Relaxed surfaces of NdPtSn (Pnma)

Miller indices refer to the conventional cell with roughly a = 7.5 Å, b = 4.6 Å, c = 8.1 Å. A slab's termination, or an adsorbate's site, needn't be the most stable one. Unless it was free, the lattice is the bulk crystal's, which may come from another functional.

A (101) slab (8 Nd, 8 Pt and 8 Sn atoms), relaxed in RPBE:
24
Lattice="4.6851 0 0 0 11.1341 0 0 0 24.5906" pbc="T T F"
Sn 3.514 2.449 7.972
Nd 1.171 4.627 7.965
Nd 3.514 10.171 7.996
Sn 3.514 6.814 8.42
Pt 1.171 8.101 8.363
Pt 1.171 1.42 8.896
Pt 3.514 4.658 10.224
Sn 1.171 10.102 10.15
Sn 1.171 3.452 11.004
Nd 3.514 1.175 11.131
Nd 1.171 6.836 11.142
Pt 3.514 9.214 11.284
Pt 1.171 1.92 13.307
Nd 3.514 4.298 13.448
Nd 1.171 9.96 13.459
Sn 3.514 7.682 13.586
Sn 3.514 1.032 14.44
Pt 1.171 6.476 14.367
Pt 3.514 9.714 15.694
Pt 3.514 3.033 16.227
Sn 1.171 4.32 16.171
Nd 1.171 0.963 16.595
Nd 3.514 6.507 16.625
Sn 1.171 8.685 16.619

A (101) slab with H added as an adsorbate (1 H, 16 Nd, 16 Pt and 16 Sn atoms), relaxed in RPBE with the first 30 atoms held:
49
Lattice="9.3702 0 0 0 11.1341 0 0 0 24.5906" pbc="T T F"
Sn 3.514 2.449 6.722
Sn 8.199 2.449 6.722
Nd 1.171 4.627 6.715
Nd 5.856 4.627 6.715
Nd 3.514 10.171 6.746
Nd 8.199 10.171 6.746
Pt 1.171 8.101 7.113
Pt 5.856 8.101 7.113
Sn 3.514 6.814 7.17
Sn 8.199 6.814 7.17
Pt 1.171 1.42 7.646
Pt 5.856 1.42 7.646
Sn 1.171 10.102 8.9
Sn 5.856 10.102 8.9
Pt 3.514 4.658 8.974
Pt 8.199 4.658 8.974
Sn 1.171 3.452 9.754
Sn 5.856 3.452 9.754
Nd 3.514 1.175 9.881
Nd 8.199 1.175 9.881
Nd 1.171 6.836 9.892
Nd 5.856 6.836 9.892
Pt 3.514 9.214 10.034
Pt 8.199 9.214 10.034
Pt 1.171 1.92 12.057
Pt 5.856 1.92 12.057
Nd 3.514 4.298 12.198
Nd 8.199 4.298 12.198
Nd 1.171 9.96 12.209
Nd 5.856 9.96 12.209
Sn 3.514 7.668 12.323
Sn 8.199 7.672 12.34
Sn 3.514 0.994 13.211
Sn 8.199 1.076 13.213
Pt 1.171 6.474 13.159
Pt 5.857 6.473 13.159
Pt 3.514 9.658 14.44
Pt 8.199 9.72 14.415
Sn 1.141 4.154 14.673
Sn 5.886 4.154 14.674
Pt 3.514 2.985 15.011
Pt 8.199 2.944 15.292
Nd 3.514 6.417 15.323
Nd 8.199 6.372 15.35
Sn 1.151 8.621 15.339
Sn 5.877 8.621 15.339
Nd 1.143 0.908 15.424
Nd 5.885 0.908 15.424
H 8.199 1.729 16.479

A (101) slab with H added as an adsorbate (1 H, 16 Nd, 16 Pt and 16 Sn atoms), relaxed in RPBE with the first 30 atoms held:
49
Lattice="9.3702 0 0 0 11.1341 0 0 0 24.5906" pbc="T T F"
Sn 3.514 2.449 6.722
Sn 8.199 2.449 6.722
Nd 1.171 4.627 6.715
Nd 5.856 4.627 6.715
Nd 3.514 10.171 6.746
Nd 8.199 10.171 6.746
Pt 1.171 8.101 7.113
Pt 5.856 8.101 7.113
Sn 3.514 6.814 7.17
Sn 8.199 6.814 7.17
Pt 1.171 1.42 7.646
Pt 5.856 1.42 7.646
Sn 1.171 10.102 8.9
Sn 5.856 10.102 8.9
Pt 3.514 4.658 8.974
Pt 8.199 4.658 8.974
Sn 1.171 3.452 9.754
Sn 5.856 3.452 9.754
Nd 3.514 1.175 9.881
Nd 8.199 1.175 9.881
Nd 1.171 6.836 9.892
Nd 5.856 6.836 9.892
Pt 3.514 9.214 10.034
Pt 8.199 9.214 10.034
Pt 1.171 1.92 12.057
Pt 5.856 1.92 12.057
Nd 3.514 4.298 12.198
Nd 8.199 4.298 12.198
Nd 1.171 9.96 12.209
Nd 5.856 9.96 12.209
Sn 8.199 7.671 12.346
Sn 3.514 7.749 12.406
Sn 3.514 1.02 13.149
Pt 1.171 6.463 13.124
Pt 5.857 6.462 13.124
Sn 8.199 1.039 13.21
Pt 8.199 9.717 14.412
Pt 3.514 9.766 14.589
Pt 3.514 3.011 14.94
Sn 1.176 4.298 14.904
Sn 5.852 4.297 14.902
Pt 8.199 3.022 15.004
Nd 1.207 0.939 15.346
Nd 5.82 0.938 15.346
Sn 1.124 8.605 15.318
Sn 5.905 8.605 15.317
Nd 8.199 6.432 15.397
Nd 3.514 6.466 15.384
H 3.518 10.708 15.97

A (101) slab with CH3 added as an adsorbate (1 C, 3 H, 16 Nd, 16 Pt and 16 Sn atoms), relaxed in RPBE with the first 30 atoms held:
52
Lattice="9.3702 0 0 0 11.1341 0 0 0 24.5906" pbc="T T F"
Sn 3.514 2.449 6.722
Sn 8.199 2.449 6.722
Nd 1.171 4.627 6.715
Nd 5.856 4.627 6.715
Nd 3.514 10.171 6.746
Nd 8.199 10.171 6.746
Pt 1.171 8.101 7.113
Pt 5.856 8.101 7.113
Sn 3.514 6.814 7.17
Sn 8.199 6.814 7.17
Pt 1.171 1.42 7.646
Pt 5.856 1.42 7.646
Sn 1.171 10.102 8.9
Sn 5.856 10.102 8.9
Pt 3.514 4.658 8.974
Pt 8.199 4.658 8.974
Sn 1.171 3.452 9.754
Sn 5.856 3.452 9.754
Nd 3.514 1.175 9.881
Nd 8.199 1.175 9.881
Nd 1.171 6.836 9.892
Nd 5.856 6.836 9.892
Pt 3.514 9.214 10.034
Pt 8.199 9.214 10.034
Pt 1.171 1.92 12.057
Pt 5.856 1.92 12.057
Nd 3.514 4.298 12.198
Nd 8.199 4.298 12.198
Nd 1.171 9.96 12.209
Nd 5.856 9.96 12.209
Sn 3.514 7.664 12.334
Sn 8.199 7.669 12.327
Sn 8.199 0.997 13.216
Sn 3.514 1.08 13.234
Pt 1.166 6.466 13.16
Pt 5.861 6.466 13.16
Pt 3.513 9.701 14.399
Pt 8.197 9.661 14.439
Sn 1.214 4.114 14.63
Sn 5.814 4.113 14.628
Pt 8.2 2.979 15.027
Nd 3.514 6.364 15.333
Nd 8.198 6.384 15.313
Sn 1.184 8.61 15.338
Sn 5.841 8.61 15.339
Nd 1.192 0.896 15.442
Nd 5.836 0.895 15.442
Pt 3.514 2.941 15.354
H 3.551 0.495 16.997
C 3.513 1.604 17.13
H 2.63 1.804 17.77
H 4.354 1.87 17.799

A (101) slab with CH3 added as an adsorbate (1 C, 3 H, 16 Nd, 16 Pt and 16 Sn atoms), relaxed in RPBE with the first 30 atoms held:
52
Lattice="9.3702 0 0 0 11.1341 0 0 0 24.5906" pbc="T T F"
Sn 3.514 2.449 6.722
Sn 8.199 2.449 6.722
Nd 1.171 4.627 6.715
Nd 5.856 4.627 6.715
Nd 3.514 10.171 6.746
Nd 8.199 10.171 6.746
Pt 1.171 8.101 7.113
Pt 5.856 8.101 7.113
Sn 3.514 6.814 7.17
Sn 8.199 6.814 7.17
Pt 1.171 1.42 7.646
Pt 5.856 1.42 7.646
Sn 1.171 10.102 8.9
Sn 5.856 10.102 8.9
Pt 3.514 4.658 8.974
Pt 8.199 4.658 8.974
Sn 1.171 3.452 9.754
Sn 5.856 3.452 9.754
Nd 3.514 1.175 9.881
Nd 8.199 1.175 9.881
Nd 1.171 6.836 9.892
Nd 5.856 6.836 9.892
Pt 3.514 9.214 10.034
Pt 8.199 9.214 10.034
Pt 1.171 1.92 12.057
Pt 5.856 1.92 12.057
Nd 3.514 4.298 12.198
Nd 8.199 4.298 12.198
Nd 1.171 9.96 12.209
Nd 5.856 9.96 12.209
Sn 3.516 7.679 12.304
Sn 8.196 7.678 12.303
Pt 1.171 6.36 12.987
Pt 5.856 6.476 13.123
Sn 3.505 1.036 13.203
Sn 8.208 1.036 13.203
Pt 3.517 9.695 14.406
Pt 8.192 9.693 14.402
Sn 1.17 4.328 14.929
Pt 3.543 3.06 14.973
Pt 8.168 3.059 14.973
Sn 5.856 4.413 15.001
Nd 5.856 1.003 15.338
Nd 3.413 6.587 15.325
Nd 8.297 6.586 15.324
Nd 1.172 1.032 15.427
Sn 5.855 8.687 15.373
Sn 1.169 8.974 15.686
C 1.157 10.545 17.557
H 0.242 0.015 17.735
H 2.066 0.017 17.757
H 1.148 9.772 18.337

A (101) slab with CH3 added as an adsorbate (1 C, 3 H, 16 Nd, 16 Pt and 16 Sn atoms), relaxed in RPBE with the first 30 atoms held:
52
Lattice="9.3702 0 0 0 11.1341 0 0 0 24.5906" pbc="T T F"
Sn 3.514 2.449 6.722
Sn 8.199 2.449 6.722
Nd 1.171 4.627 6.715
Nd 5.856 4.627 6.715
Nd 3.514 10.171 6.746
Nd 8.199 10.171 6.746
Pt 1.171 8.101 7.113
Pt 5.856 8.101 7.113
Sn 3.514 6.814 7.17
Sn 8.199 6.814 7.17
Pt 1.171 1.42 7.646
Pt 5.856 1.42 7.646
Sn 1.171 10.102 8.9
Sn 5.856 10.102 8.9
Pt 3.514 4.658 8.974
Pt 8.199 4.658 8.974
Sn 1.171 3.452 9.754
Sn 5.856 3.452 9.754
Nd 3.514 1.175 9.881
Nd 8.199 1.175 9.881
Nd 1.171 6.836 9.892
Nd 5.856 6.836 9.892
Pt 3.514 9.214 10.034
Pt 8.199 9.214 10.034
Pt 1.171 1.92 12.057
Pt 5.856 1.92 12.057
Nd 3.514 4.298 12.198
Nd 8.199 4.298 12.198
Nd 1.171 9.96 12.209
Nd 5.856 9.96 12.209
Sn 3.514 7.669 12.334
Sn 8.199 7.669 12.325
Sn 8.199 0.999 13.206
Sn 3.514 1.089 13.247
Pt 1.171 6.459 13.151
Pt 5.856 6.458 13.151
Pt 3.513 9.714 14.411
Pt 8.198 9.667 14.442
Sn 1.222 4.115 14.637
Sn 5.805 4.114 14.637
Pt 8.199 2.987 15.02
Nd 3.513 6.37 15.333
Nd 8.198 6.388 15.309
Sn 1.187 8.609 15.338
Sn 5.839 8.609 15.338
Nd 1.181 0.898 15.436
Nd 5.849 0.897 15.436
Pt 3.513 2.91 15.389
C 3.51 1.739 17.249
H 4.345 1.04 17.504
H 2.635 1.102 17.533
H 3.546 2.511 18.031

A (101) slab (16 Nd, 16 Pt and 16 Sn atoms), relaxed in RPBE with the first 30 atoms held:
48
Lattice="9.3702 0 0 0 11.1341 0 0 0 24.5906" pbc="T T F"
Sn 3.514 2.449 6.722
Sn 8.199 2.449 6.722
Nd 1.171 4.627 6.715
Nd 5.856 4.627 6.715
Nd 3.514 10.171 6.746
Nd 8.199 10.171 6.746
Pt 1.171 8.101 7.113
Pt 5.856 8.101 7.113
Sn 3.514 6.814 7.17
Sn 8.199 6.814 7.17
Pt 1.171 1.42 7.646
Pt 5.856 1.42 7.646
Sn 1.171 10.102 8.9
Sn 5.856 10.102 8.9
Pt 3.514 4.658 8.974
Pt 8.199 4.658 8.974
Sn 1.171 3.452 9.754
Sn 5.856 3.452 9.754
Nd 3.514 1.175 9.881
Nd 8.199 1.175 9.881
Nd 1.171 6.836 9.892
Nd 5.856 6.836 9.892
Pt 3.514 9.214 10.034
Pt 8.199 9.214 10.034
Pt 1.171 1.92 12.057
Pt 5.856 1.92 12.057
Nd 3.514 4.298 12.198
Nd 8.199 4.298 12.198
Nd 1.171 9.96 12.209
Nd 5.856 9.96 12.209
Sn 3.514 7.683 12.335
Sn 8.199 7.684 12.335
Pt 1.171 6.476 13.118
Pt 5.856 6.476 13.118
Sn 3.514 1.028 13.182
Sn 8.199 1.033 13.185
Pt 3.514 9.717 14.435
Pt 8.199 9.721 14.435
Pt 3.514 3.037 14.959
Pt 8.199 3.032 14.973
Sn 1.17 4.345 14.953
Sn 5.858 4.345 14.953
Nd 1.171 0.983 15.336
Nd 5.857 0.983 15.336
Nd 3.514 6.51 15.379
Nd 8.199 6.509 15.382
Sn 1.171 8.685 15.358
Sn 5.857 8.685 15.357
